Relaxed structures from a DFT study of Ni(PF3) adsorbed on Ni-terminated δ-Ni2Si(100) (axes b < a < c)

They can include metastable forms and reference structures, such as a clean host or a free molecule. Learned potentials proposed many of the starting structures, and made any amorphous part.

A slab (F3Ni49PSi24), relaxed in rev-vdW-DF2 with the first 32 atoms held:
77
Lattice="10.2355 0 0 -0.551 10.2207 0 0 0 22.5" pbc="T T F"
Ni 0.311 1.679 6
Ni 7.85 4.234 6
Ni 5.154 6.789 6
Ni 2.457 9.344 6
Ni 4.737 0.949 6.646
Ni 2.041 3.504 6.646
Ni 9.58 6.059 6.646
Ni 6.883 8.614 6.646
Si 9.008 0.055 6.872
Si 6.311 2.61 6.872
Si 3.615 5.165 6.872
Si 0.918 7.72 6.872
Si 2.542 1.332 7.232
Si -0.155 3.887 7.232
Si 7.384 6.443 7.232
Si 4.687 8.998 7.232
Ni 8.507 2.226 7.459
Ni 5.81 4.782 7.459
Ni 3.114 7.337 7.459
Ni 0.417 9.892 7.459
Ni 6.777 0.401 8.104
Ni 4.081 2.956 8.104
Ni 1.384 5.511 8.104
Ni 8.923 8.067 8.104
Ni 0.762 2.154 8.508
Ni 8.3 4.709 8.508
Ni 5.604 7.264 8.508
Ni 2.907 9.819 8.508
Ni 9.268 0.329 9.154
Ni 6.571 2.884 9.154
Ni 3.874 5.439 9.154
Ni 1.178 7.994 9.154
Si 4.999 1.218 9.37
Si 2.312 3.79 9.384
Si 9.835 6.335 9.37
Si 7.138 8.883 9.386
Si 8.747 2.465 9.788
Si 6.038 5.008 9.779
Si 3.327 7.576 9.779
Si 0.643 10.145 9.788
Ni 2.779 1.592 9.937
Ni 0.092 4.139 9.937
Ni 7.622 6.683 9.965
Ni 4.914 9.248 9.965
Ni 7.206 0.838 10.539
Ni 4.527 3.358 10.542
Ni 1.761 5.979 10.542
Ni 9.336 8.518 10.54
Ni 5.187 6.825 10.921
Ni 0.4 1.772 11.05
Ni 7.907 4.278 11.029
Ni 2.498 9.403 11.029
Ni 4.709 0.918 11.619
Ni 2.094 3.56 11.631
Ni 9.55 6.029 11.619
Ni 6.839 8.567 11.625
Ni 8.514 2.205 12.205
Si 6.264 2.538 12.241
Ni 5.789 4.736 12.175
Ni 3.069 7.314 12.175
Si 0.849 7.67 12.241
Ni 0.396 9.898 12.205
Si 2.535 1.353 12.272
Si -0.134 3.882 12.272
Si 8.39 10.205 12.251
Si 7.378 6.407 12.351
Si 4.653 8.99 12.352
Si 3.629 5.18 12.641
Ni 6.764 0.389 12.905
Ni 4.077 2.937 12.937
Ni 1.365 5.507 12.936
Ni 8.912 8.052 12.905
Ni 5.311 6.955 13.301
P 5.446 7.09 15.366
F 6.559 8.013 16.007
F 5.726 5.787 16.214
F 4.214 7.627 16.197

A slab (F3Ni49PSi24), relaxed in rev-vdW-DF2 with the first 32 atoms held:
77
Lattice="10.2355 0 0 -0.551 10.2207 0 0 0 22.5" pbc="T T F"
Ni 0.311 1.679 6
Ni 7.85 4.234 6
Ni 5.154 6.789 6
Ni 2.457 9.344 6
Ni 4.737 0.949 6.646
Ni 2.041 3.504 6.646
Ni 9.58 6.059 6.646
Ni 6.883 8.614 6.646
Si 9.008 0.055 6.872
Si 6.311 2.61 6.872
Si 3.615 5.165 6.872
Si 0.918 7.72 6.872
Si 2.542 1.332 7.232
Si -0.155 3.887 7.232
Si 7.384 6.443 7.232
Si 4.687 8.998 7.232
Ni 8.507 2.226 7.459
Ni 5.81 4.782 7.459
Ni 3.114 7.337 7.459
Ni 0.417 9.892 7.459
Ni 6.777 0.401 8.104
Ni 4.081 2.956 8.104
Ni 1.384 5.511 8.104
Ni 8.923 8.067 8.104
Ni 0.762 2.154 8.508
Ni 8.3 4.709 8.508
Ni 5.604 7.264 8.508
Ni 2.907 9.819 8.508
Ni 9.268 0.329 9.154
Ni 6.571 2.884 9.154
Ni 3.874 5.439 9.154
Ni 1.178 7.994 9.154
Si 4.999 1.218 9.371
Si 2.312 3.79 9.386
Si 9.835 6.335 9.37
Si 7.138 8.883 9.388
Si 8.747 2.465 9.788
Si 6.037 5.007 9.779
Si 3.327 7.576 9.779
Si 0.642 10.144 9.788
Ni 2.779 1.592 9.938
Ni 0.092 4.138 9.938
Ni 7.621 6.682 9.965
Ni 4.914 9.247 9.966
Ni 7.205 0.838 10.54
Ni 4.527 3.357 10.542
Ni 1.76 5.978 10.542
Ni 9.336 8.517 10.54
Ni 5.185 6.823 10.922
Ni 7.904 4.276 11.03
Ni 2.496 9.4 11.031
Ni 0.399 1.771 11.051
Ni 4.707 0.915 11.62
Ni 2.092 3.558 11.632
Ni 9.549 6.026 11.619
Ni 6.836 8.565 11.626
Ni 8.512 2.202 12.205
Si 6.263 2.536 12.242
Ni 5.786 4.734 12.175
Ni 3.068 7.31 12.176
Si 0.847 7.668 12.24
Ni 0.393 9.896 12.205
Si 2.533 1.349 12.272
Si -0.137 3.88 12.272
Si 8.388 10.202 12.253
Si 7.377 6.404 12.351
Si 4.651 8.987 12.353
Si 3.627 5.177 12.645
Ni 6.761 0.386 12.904
Ni 4.075 2.933 12.936
Ni 1.362 5.504 12.936
Ni 8.91 8.049 12.904
Ni 5.309 6.952 13.302
P 5.435 7.086 15.367
F 6.449 8.113 16.015
F 5.846 5.813 16.208
F 4.154 7.49 16.199

A slab (F3Ni49PSi24), relaxed in rev-vdW-DF2 with the first 32 atoms held:
77
Lattice="10.2355 0 0 -0.551 10.2207 0 0 0 22.5" pbc="T T F"
Ni 0.311 1.679 6
Ni 7.85 4.234 6
Ni 5.154 6.789 6
Ni 2.457 9.344 6
Ni 4.737 0.949 6.646
Ni 2.041 3.504 6.646
Ni 9.58 6.059 6.646
Ni 6.883 8.614 6.646
Si 9.008 0.055 6.872
Si 6.311 2.61 6.872
Si 3.615 5.165 6.872
Si 0.918 7.72 6.872
Si 2.542 1.332 7.232
Si -0.155 3.887 7.232
Si 7.384 6.443 7.232
Si 4.687 8.998 7.232
Ni 8.507 2.226 7.459
Ni 5.81 4.782 7.459
Ni 3.114 7.337 7.459
Ni 0.417 9.892 7.459
Ni 6.777 0.401 8.104
Ni 4.081 2.956 8.104
Ni 1.384 5.511 8.104
Ni 8.923 8.067 8.104
Ni 0.762 2.154 8.508
Ni 8.3 4.709 8.508
Ni 5.604 7.264 8.508
Ni 2.907 9.819 8.508
Ni 9.268 0.329 9.154
Ni 6.571 2.884 9.154
Ni 3.874 5.439 9.154
Ni 1.178 7.994 9.154
Si 4.992 1.218 9.386
Si 2.302 3.773 9.37
Si 9.851 6.345 9.384
Si 7.138 8.89 9.37
Si 8.732 2.479 9.788
Si 6.05 5.021 9.788
Si 3.341 7.563 9.779
Si 0.631 10.131 9.779
Ni 0.083 4.147 9.937
Ni 7.631 6.694 9.937
Ni 2.769 1.582 9.965
Ni 4.925 9.238 9.965
Ni 7.19 0.853 10.539
Ni 4.509 3.393 10.539
Ni 1.83 5.913 10.541
Ni 9.3 8.534 10.542
Ni 2.491 9.38 10.921
Ni 0.352 1.737 11.029
Ni 7.939 4.327 11.05
Ni 5.21 6.833 11.029
Ni 4.693 0.902 11.625
Ni 2.012 3.473 11.619
Ni 9.632 6.115 11.631
Ni 6.854 8.584 11.619
Si 8.939 0.004 12.241
Ni 8.485 2.232 12.205
Ni 5.817 4.761 12.205
Si 3.568 5.093 12.24
Ni 3.093 7.29 12.174
Ni 0.372 9.868 12.175
Si 6.245 2.539 12.251
Si -0.161 3.907 12.272
Si 7.405 6.437 12.272
Si 2.507 1.324 12.352
Si 4.681 8.963 12.352
Si 0.932 7.735 12.641
Ni 6.766 0.387 12.905
Ni 4.067 2.944 12.905
Ni 1.38 5.492 12.936
Ni 8.904 8.062 12.936
Ni 2.614 9.509 13.301
P 2.748 9.64 15.366
F 4.283 0.479 16.009
F 3.211 8.379 16.198
F 1.462 9.995 16.211

A slab (F3Ni49PSi24), relaxed in rev-vdW-DF2 with the first 32 atoms held:
77
Lattice="10.2355 0 0 -0.551 10.2207 0 0 0 22.5" pbc="T T F"
Ni 0.311 1.679 6
Ni 7.85 4.234 6
Ni 5.154 6.789 6
Ni 2.457 9.344 6
Ni 4.737 0.949 6.646
Ni 2.041 3.504 6.646
Ni 9.58 6.059 6.646
Ni 6.883 8.614 6.646
Si 9.008 0.055 6.872
Si 6.311 2.61 6.872
Si 3.615 5.165 6.872
Si 0.918 7.72 6.872
Si 2.542 1.332 7.232
Si -0.155 3.887 7.232
Si 7.384 6.443 7.232
Si 4.687 8.998 7.232
Ni 8.507 2.226 7.459
Ni 5.81 4.782 7.459
Ni 3.114 7.337 7.459
Ni 0.417 9.892 7.459
Ni 6.777 0.401 8.104
Ni 4.081 2.956 8.104
Ni 1.384 5.511 8.104
Ni 8.923 8.067 8.104
Ni 0.762 2.154 8.508
Ni 8.3 4.709 8.508
Ni 5.604 7.264 8.508
Ni 2.907 9.819 8.508
Ni 9.268 0.329 9.154
Ni 6.571 2.884 9.154
Ni 3.874 5.439 9.154
Ni 1.178 7.994 9.154
Si 4.992 1.218 9.387
Si 2.302 3.773 9.37
Si 9.851 6.345 9.386
Si 7.138 8.89 9.37
Si 8.732 2.479 9.788
Si 6.05 5.02 9.788
Si 3.341 7.563 9.779
Si 0.63 10.131 9.78
Ni 0.082 4.147 9.938
Ni 7.63 6.693 9.938
Ni 2.768 1.582 9.966
Ni 4.925 9.237 9.964
Ni 7.19 0.852 10.54
Ni 4.508 3.393 10.539
Ni 1.83 5.912 10.542
Ni 9.299 8.533 10.542
Ni 2.489 9.378 10.923
Ni 0.351 1.735 11.03
Ni 5.207 6.832 11.03
Ni 7.938 4.326 11.051
Ni 4.691 0.9 11.625
Ni 2.009 3.472 11.619
Ni 9.63 6.113 11.632
Ni 6.852 8.582 11.619
Si 8.937 0.002 12.243
Ni 8.483 2.23 12.205
Ni 5.815 4.758 12.205
Si 3.566 5.092 12.242
Ni 3.09 7.289 12.177
Ni 0.37 9.866 12.176
Si 6.242 2.537 12.253
Si -0.164 3.905 12.272
Si 7.401 6.436 12.272
Si 4.678 8.96 12.349
Si 2.505 1.323 12.352
Si 0.929 7.733 12.646
Ni 6.763 0.384 12.905
Ni 4.064 2.942 12.904
Ni 1.377 5.489 12.936
Ni 8.9 8.06 12.937
Ni 2.613 9.51 13.302
P 2.754 9.647 15.367
F 4.538 0.185 16.005
F 2.162 0.144 16.19
F 2.841 8.324 16.226

A slab (F3Ni49PSi24), relaxed in rev-vdW-DF2 with the first 32 atoms held:
77
Lattice="10.2355 0 0 -0.551 10.2207 0 0 0 22.5" pbc="T T F"
Ni 0.311 1.679 6
Ni 7.85 4.234 6
Ni 5.154 6.789 6
Ni 2.457 9.344 6
Ni 4.737 0.949 6.646
Ni 2.041 3.504 6.646
Ni 9.58 6.059 6.646
Ni 6.883 8.614 6.646
Si 9.008 0.055 6.872
Si 6.311 2.61 6.872
Si 3.615 5.165 6.872
Si 0.918 7.72 6.872
Si 2.542 1.332 7.232
Si -0.155 3.887 7.232
Si 7.384 6.443 7.232
Si 4.687 8.998 7.232
Ni 8.507 2.226 7.459
Ni 5.81 4.782 7.459
Ni 3.114 7.337 7.459
Ni 0.417 9.892 7.459
Ni 6.777 0.401 8.104
Ni 4.081 2.956 8.104
Ni 1.384 5.511 8.104
Ni 8.923 8.067 8.104
Ni 0.762 2.154 8.508
Ni 8.3 4.709 8.508
Ni 5.604 7.264 8.508
Ni 2.907 9.819 8.508
Ni 9.268 0.329 9.154
Ni 6.571 2.884 9.154
Ni 3.874 5.439 9.154
Ni 1.178 7.994 9.154
Si 4.999 1.218 9.37
Si 2.312 3.79 9.384
Si 9.835 6.335 9.37
Si 7.138 8.883 9.386
Si 8.747 2.465 9.788
Si 6.038 5.008 9.779
Si 3.327 7.576 9.779
Si 0.643 10.145 9.788
Ni 2.779 1.592 9.937
Ni 0.092 4.139 9.937
Ni 7.622 6.683 9.965
Ni 4.914 9.248 9.965
Ni 7.206 0.838 10.539
Ni 4.527 3.358 10.542
Ni 1.761 5.979 10.542
Ni 9.336 8.518 10.539
Ni 5.187 6.825 10.921
Ni 0.4 1.772 11.05
Ni 7.906 4.278 11.029
Ni 2.498 9.403 11.029
Ni 4.708 0.918 11.619
Ni 2.094 3.56 11.631
Ni 9.55 6.029 11.619
Ni 6.838 8.568 11.625
Ni 8.514 2.205 12.205
Si 6.264 2.538 12.241
Ni 5.789 4.736 12.175
Ni 3.069 7.313 12.174
Si 0.849 7.67 12.241
Ni 0.396 9.898 12.205
Si 2.535 1.353 12.272
Si -0.134 3.882 12.272
Si 8.39 10.205 12.251
Si 7.378 6.408 12.352
Si 4.653 8.99 12.352
Si 3.629 5.18 12.641
Ni 6.764 0.389 12.905
Ni 4.077 2.937 12.936
Ni 1.365 5.507 12.936
Ni 8.911 8.053 12.905
Ni 5.311 6.955 13.301
P 5.438 7.098 15.366
F 6.394 8.184 16.005
F 5.93 5.853 16.206
F 4.141 7.426 16.206
